Relaxed structures: I4/mmm Na2HgO2(001) on P42/mnm SnO2(110)

2 cells of Na2HgO2(001) on 1 of SnO2(110), with [010] along [001]; the film is strained by +0.3% and −4.3% in the plane and +0.7% along its normal. The learned potential PET-MAD placed the film on the substrate, for up to three pairs of terminations. DFT then relaxed up to 6 Å on each side of the interface, with the rest of the substrate held and the rest of the film rigid, and the same atoms of each slab alone.

The interface (6 Hg, 12 Na, 36 O and 12 Sn atoms), relaxed in r2SCAN+rVV10:
66
Lattice="3.2048 0 0 0 6.7203 0 0 0 53.76" pbc="T T F"
O 3.204 0 7.134
O 1.602 2.111 8.307
O 1.602 4.6 8.305
Sn 1.602 6.716 8.3
Sn 3.204 3.356 8.57
O 0.001 6.716 9.747
O 3.204 3.359 10.563
O 1.603 1.313 11.84
O 1.602 5.403 11.842
Sn 0 6.718 11.794
Sn 1.602 3.358 11.883
O 0 3.36 13.139
O 0 0 13.887
Sn 1.602 0 15.194
O 1.602 2.054 15.194
Sn 0 3.36 15.194
O 1.602 4.666 15.194
O 0 0 16.5
O 0 3.36 17.248
Sn 0 0 18.554
O 1.602 1.306 18.554
Sn 1.602 3.36 18.554
O 1.602 5.414 18.554
O 0 3.36 19.86
O 0 0 20.608
Sn 1.602 -0.001 21.872
O 1.601 2.044 21.919
Sn 3.204 3.36 21.938
O 1.601 4.675 21.918
O 0 6.72 23.205
O 3.204 3.358 23.988
Sn 3.204 6.717 25.199
Sn 1.601 3.357 25.392
O 1.602 1.258 25.455
O 1.602 5.456 25.455
O 3.203 3.357 26.602
Na 3.191 1.797 28.444
Na 3.191 4.908 28.444
O 1.588 6.713 28.784
O 1.59 3.353 29.133
Hg 1.583 6.702 30.776
Hg 1.585 3.341 31.077
O 1.58 6.691 32.775
O 1.579 3.331 33.046
Na 3.182 1.628 33.301
Na 3.182 5.035 33.301
Na 1.58 3.331 35.265
Na 1.58 6.691 35.265
O 3.183 1.651 35.648
O 3.183 5.011 35.648
Hg 3.182 1.651 37.647
Hg 3.182 5.011 37.647
O 3.182 1.651 39.645
O 3.182 5.011 39.645
Na 1.58 3.331 40.029
Na 1.58 6.691 40.029
Na 3.182 1.651 41.964
Na 3.182 5.011 41.964
O 1.58 3.331 42.331
O 1.58 6.691 42.331
Hg 1.585 3.331 44.316
Hg 1.585 6.692 44.316
O 1.591 3.331 46.31
O 1.591 6.691 46.31
Na 3.191 1.651 46.643
Na 3.191 5.011 46.643

The strained slab of I4/mmm Na2HgO2(001) alone (6 Hg, 12 Na and 12 O atoms), relaxed in r2SCAN+rVV10:
30
Lattice="3.2048 0 0 0 6.7203 0 0 0 32" pbc="T T F"
Na 3.188 1.642 6.986
Na 3.188 5.002 6.986
O 1.586 3.322 7.331
O 1.586 6.683 7.331
Hg 1.582 3.322 9.315
Hg 1.582 6.682 9.315
O 1.579 3.321 11.294
O 1.579 6.681 11.294
Na 3.181 1.641 11.683
Na 3.181 5.001 11.683
Na 1.578 3.321 13.618
Na 1.578 6.682 13.618
O 3.181 1.641 14.001
O 3.181 5.001 14.001
Hg 3.18 1.641 16
Hg 3.18 5.001 16
O 3.18 1.641 17.998
O 3.18 5.001 17.998
Na 1.578 3.321 18.382
Na 1.578 6.682 18.382
Na 3.18 1.641 20.317
Na 3.18 5.002 20.317
O 1.578 3.321 20.684
O 1.578 6.682 20.684
Hg 1.583 3.322 22.669
Hg 1.583 6.682 22.669
O 1.589 3.322 24.663
O 1.589 6.682 24.663
Na 3.189 1.642 24.995
Na 3.189 5.002 24.995
